Relaxed surfaces of Sb3Pb2BrO9 (P-3)

Miller indices refer to the conventional cell with roughly a = 5.2 Å, c = 20.8 Å. A slab's termination, or an adsorbate's site, needn't be the most stable one. Unless it was free, the lattice is the bulk crystal's, which may come from another functional.

A (0001) slab (2 Br, 18 O, 4 Pb and 6 Sb atoms), relaxed in r2SCAN+rVV10:
30
Lattice="5.2478 0 0 -2.6239 4.5447 0 0 0 33.2156" pbc="T T F"
Br 0 3.03 7.233
Pb 0 0 8.428
O 1.904 0.016 10.105
O 4.282 1.641 10.105
O 1.686 2.888 10.105
Sb 2.624 1.515 11.206
Sb 0 3.03 11.165
O 0.99 1.735 12.3
O -1.617 2.82 12.3
O 0.626 4.535 12.3
Pb 0 0 13.89
O 1.977 0 15.497
O -0.989 1.712 15.497
O 1.636 2.832 15.497
Sb 2.624 1.515 16.609
Sb 0 3.03 16.607
O 3.271 0 17.718
O 0.988 1.712 17.718
O -1.635 2.833 17.718
Pb 0 0 19.326
O 1.997 0.01 20.916
O 4.241 1.725 20.916
O 1.634 2.81 20.916
Sb 0 3.03 22.009
Sb 2.624 1.515 22.05
O 0.938 1.657 23.111
O -1.658 2.904 23.111
O 0.72 4.529 23.111
Pb 0 0 24.788
Br 2.624 1.515 25.983

A (0001) slab (4 Br, 36 O, 8 Pb and 12 Sb atoms), relaxed in r2SCAN+rVV10 with the first 32 atoms held:
60
Lattice="5.2478 0 0 -2.6239 4.5447 0 0 0 54.2447" pbc="T T F"
Sb 2.624 1.515 16.608
Sb 0 3.03 16.607
O 3.265 0 17.706
O 0.991 1.718 17.706
O -1.632 2.828 17.706
Pb 0 0 19.297
O 1.998 0.007 20.873
O 4.243 1.727 20.873
O 1.631 2.811 20.873
Sb 2.624 1.515 21.99
Sb 0 3.03 21.959
O 0.955 1.679 23.053
O -1.648 2.878 23.053
O 0.692 4.533 23.053
Pb 0 0 24.774
Br 2.624 1.515 26.006
Br 0 3.03 28.239
Pb 0 0 29.47
O 1.931 0.012 31.192
O 4.272 1.667 31.192
O 1.669 2.866 31.192
Sb 2.624 1.515 32.286
Sb 0 3.03 32.255
O 0.993 1.734 33.371
O -1.619 2.818 33.371
O 0.626 4.538 33.371
Pb 0 0 34.948
O 1.983 0 36.539
O -0.992 1.717 36.539
O 1.633 2.827 36.539
Sb 2.624 1.515 37.638
Sb 0 3.03 37.636
Br 0 3.03 7.234
Pb 0 0 8.432
O 1.903 0.016 10.109
O 4.283 1.64 10.109
O 1.686 2.889 10.109
Sb 2.624 1.515 11.21
Sb 0 3.03 11.169
O 0.991 1.736 12.304
O -1.616 2.819 12.304
O 0.625 4.535 12.304
Pb 0 0 13.888
O 1.974 0 15.497
O -0.987 1.709 15.497
O 1.637 2.835 15.497
O 3.274 0 38.748
O 0.987 1.71 38.748
O -1.637 2.836 38.748
Pb 0 0 40.357
O 1.999 0.01 41.941
O 4.24 1.726 41.941
O 1.633 2.809 41.941
Sb 0 3.03 43.034
Sb 2.624 1.515 43.076
O 0.938 1.656 44.135
O -1.659 2.905 44.135
O 0.721 4.529 44.135
Pb 0 0 45.812
Br 2.624 1.515 47.011
